Relaxed structures: bilayer La2I5

The layers stand free in vacuum.

One layer alone (10 I and 4 La atoms), relaxed in r2SCAN+rVV10:
14
Lattice="4.4033 0 0 0 17.0036 0 0 0 29.16" pbc="T T F"
I 1.101 1.962 15.416
I 1.101 8.377 16.307
I 3.302 15.657 16.446
I 1.101 12.243 16.623
I 3.302 5.035 16.942
La 3.302 1.708 17.702
La 3.302 10.164 17.942
La 1.101 14.917 18.7
La 1.101 6.372 18.948
I 1.101 3.044 19.71
I 3.302 12.837 20.017
I 1.101 9.429 20.199
I 3.302 16.7 20.339
I 3.302 6.12 21.235
